Relaxed structures: In0.375Ga0.625As/In0.875Ga0.125P on In0.375Al0.625As(001)

Each layer is strained to the substrate's lattice, and an alloy is one quasirandom cell.

A superlattice of the two layers (As24Ga18In30P24), relaxed in r2SCAN:
96
Lattice="8.235 0 0 0 8.235 0 0 0 34.9304" pbc="T T T"
Ga 0.005 4.161 0.674
Ga 4.113 4.152 0.695
In 0.005 8.211 0.685
Ga 4.114 8.193 0.705
As 2.057 4.206 2.06
As 6.178 4.205 2.051
As 2.163 8.14 2.17
As 6.074 8.142 2.161
In 2.099 2.092 3.593
In 6.137 2.092 3.588
Ga 2.094 6.135 3.58
Ga 6.142 6.136 3.573
As 8.234 6.17 4.912
As 4.12 6.069 5.031
As 8.234 2.052 5.096
As 4.119 2.165 5.217
In 0 4.159 6.591
Ga 4.119 4.16 6.602
In -0.001 8.183 6.595
In 4.119 8.192 6.599
As 2.16 4.139 8.082
As 6.075 4.138 8.083
As 2.059 8.229 8.194
As 6.177 8.229 8.195
Ga 2.092 2.099 9.507
Ga 6.143 2.098 9.508
Ga 2.092 6.151 9.499
Ga 6.144 6.151 9.5
As 0 2.166 10.85
As 0 6.083 10.799
As 4.118 6.177 10.901
As 4.118 2.059 10.952
Ga -0.001 4.159 12.288
Ga 4.118 4.152 12.299
In -0.001 8.212 12.314
Ga 4.118 8.198 12.315
As 2.06 4.205 13.664
As 6.175 4.205 13.666
As 2.168 8.141 13.785
As 6.067 8.141 13.787
In 2.102 2.096 15.207
In 6.132 2.096 15.21
Ga 2.097 6.13 15.194
Ga 6.137 6.13 15.199
As 0.002 6.167 16.52
As 0.001 2.054 16.705
As 4.114 6.057 16.654
As 4.115 2.172 16.839
In 0.001 4.159 18.201
Ga 4.113 4.157 18.246
In 0.002 8.181 18.197
In 4.113 8.19 18.204
P 2.147 4.135 19.613
P 6.085 4.142 19.596
P 2.055 8.221 19.688
P 6.178 8.213 19.67
In 2.073 2.076 21.144
In 6.161 2.076 21.107
In 2.072 6.159 21.15
In 6.16 6.159 21.142
P 4.139 2.058 22.642
P 8.213 2.066 22.618
P 4.12 6.176 22.631
P 8.23 6.166 22.607
In 4.142 4.131 24.114
In 8.209 4.13 24.108
In 4.14 8.22 24.119
In 8.208 8.218 24.115
P 2.057 4.114 25.544
P 2.065 0.001 25.569
P 6.177 4.216 25.641
P 6.163 8.131 25.665
In 2.079 2.073 27.032
In 6.16 2.07 27.03
In 2.076 6.16 27.032
Ga 6.163 6.157 27.036
P 8.134 6.177 28.384
P 0.001 2.052 28.467
P 4.122 2.148 28.539
P 4.218 6.086 28.457
Ga 4.142 4.13 29.859
In 8.216 4.133 29.897
In 4.141 8.218 29.901
In 8.213 8.215 29.909
P 2.181 4.129 31.228
P 6.056 4.107 31.275
P 6.174 0.012 31.411
P 2.062 8.231 31.362
In 2.103 2.104 32.8
In 6.135 2.103 32.847
In 2.101 6.137 32.782
In 6.136 6.135 32.799
P 0.006 6.067 34.211
P 0.013 2.179 34.277
P 4.113 6.173 34.329
P 4.106 2.059 34.397
